Relaxed structures: P-6m2 TaN(10-10) on C2/m Al2O3(100)

2 cells of TaN(10-10) on 1 of Al2O3(100), with [0001] along [010]; the film is strained by +0.8% and −4.3% in the plane and +1.2% along its normal. The learned potential PET-MAD placed the film on the substrate, for up to three pairs of terminations. DFT then relaxed up to 6 Å on each side of the interface, with the rest of the substrate held and the rest of the film rigid, and the same atoms of each slab alone.

The interface (16 Al, 10 N, 24 O and 10 Ta atoms), relaxed in r2SCAN+rVV10:
60
Lattice="2.9028 0 0 0 5.6097 0 0 0 48" pbc="T T F"
O 1.452 1.139 7.156
O 1.451 4.311 7.181
Al 0 5.534 7.415
Al 1.452 2.719 7.995
O 0.001 2.703 9.01
O 0.001 5.559 9.234
Al 1.452 5.522 10.2
Al 0.001 2.798 10.891
O 1.452 3.965 10.984
O 1.452 1.454 11.089
O 0 2.636 12.837
O 0 0.106 12.965
Al 1.451 1.284 13.007
Al 0 4.162 13.775
O 1.451 4.113 14.757
O 1.451 1.406 14.866
Al 0 1.357 15.848
Al 1.451 4.235 16.616
O 0 5.413 16.658
O 0 2.883 16.786
O 1.451 4.061 18.539
O 1.451 1.531 18.667
Al 0 2.709 18.709
Al 1.451 5.587 19.477
O 0 5.538 20.459
O 0 2.831 20.568
Al 1.451 2.782 21.55
Al 0 0.05 22.318
O 1.451 1.228 22.359
O 1.451 4.308 22.488
O 0 5.485 24.247
O 0 2.959 24.36
Al 1.452 4.132 24.418
Al 0.001 1.408 25.165
O 1.452 1.377 26.147
O 1.452 4.235 26.285
Al 0 4.214 27.282
Al 1.452 1.403 27.997
O 0.001 0.149 28.144
O 0.001 2.657 28.12
N 1.452 1.409 29.936
N 1.452 4.21 29.947
Ta 0.001 2.827 30.527
Ta 0.001 5.597 30.523
N 1.452 0.005 32.307
N 1.452 2.808 32.308
Ta 0.001 1.406 33.153
Ta 0.001 4.212 33.157
N 1.452 1.406 34.867
N 1.452 4.211 34.867
Ta 0.001 0.004 35.73
Ta 0.001 2.809 35.73
N 1.449 0.002 37.424
N 1.449 2.807 37.424
Ta 0.002 1.406 38.287
Ta 0.002 4.21 38.287
N 1.449 1.405 39.974
N 1.449 4.21 39.974
Ta 2.902 0.004 40.849
Ta 2.902 2.809 40.849

The strained slab of P-6m2 TaN(10-10) alone (10 N and 10 Ta atoms), relaxed in r2SCAN+rVV10:
20
Lattice="2.9028 0 0 0 5.6097 0 0 0 24" pbc="T T F"
N 1.452 1.408 6.532
N 1.452 4.213 6.532
Ta 0.001 0.006 7.159
Ta 0.001 2.811 7.159
N 1.452 0.006 8.927
N 1.452 2.811 8.927
Ta 0 1.408 9.775
Ta 0 4.213 9.775
N 1.451 1.408 11.488
N 1.451 4.213 11.488
Ta 0 0.006 12.351
Ta 0 2.811 12.351
N 1.448 0.004 14.045
N 1.448 2.809 14.045
Ta 0.001 1.407 14.907
Ta 0.001 4.212 14.907
N 1.448 1.407 16.595
N 1.448 4.212 16.595
Ta 2.901 0.006 17.469
Ta 2.901 2.811 17.469
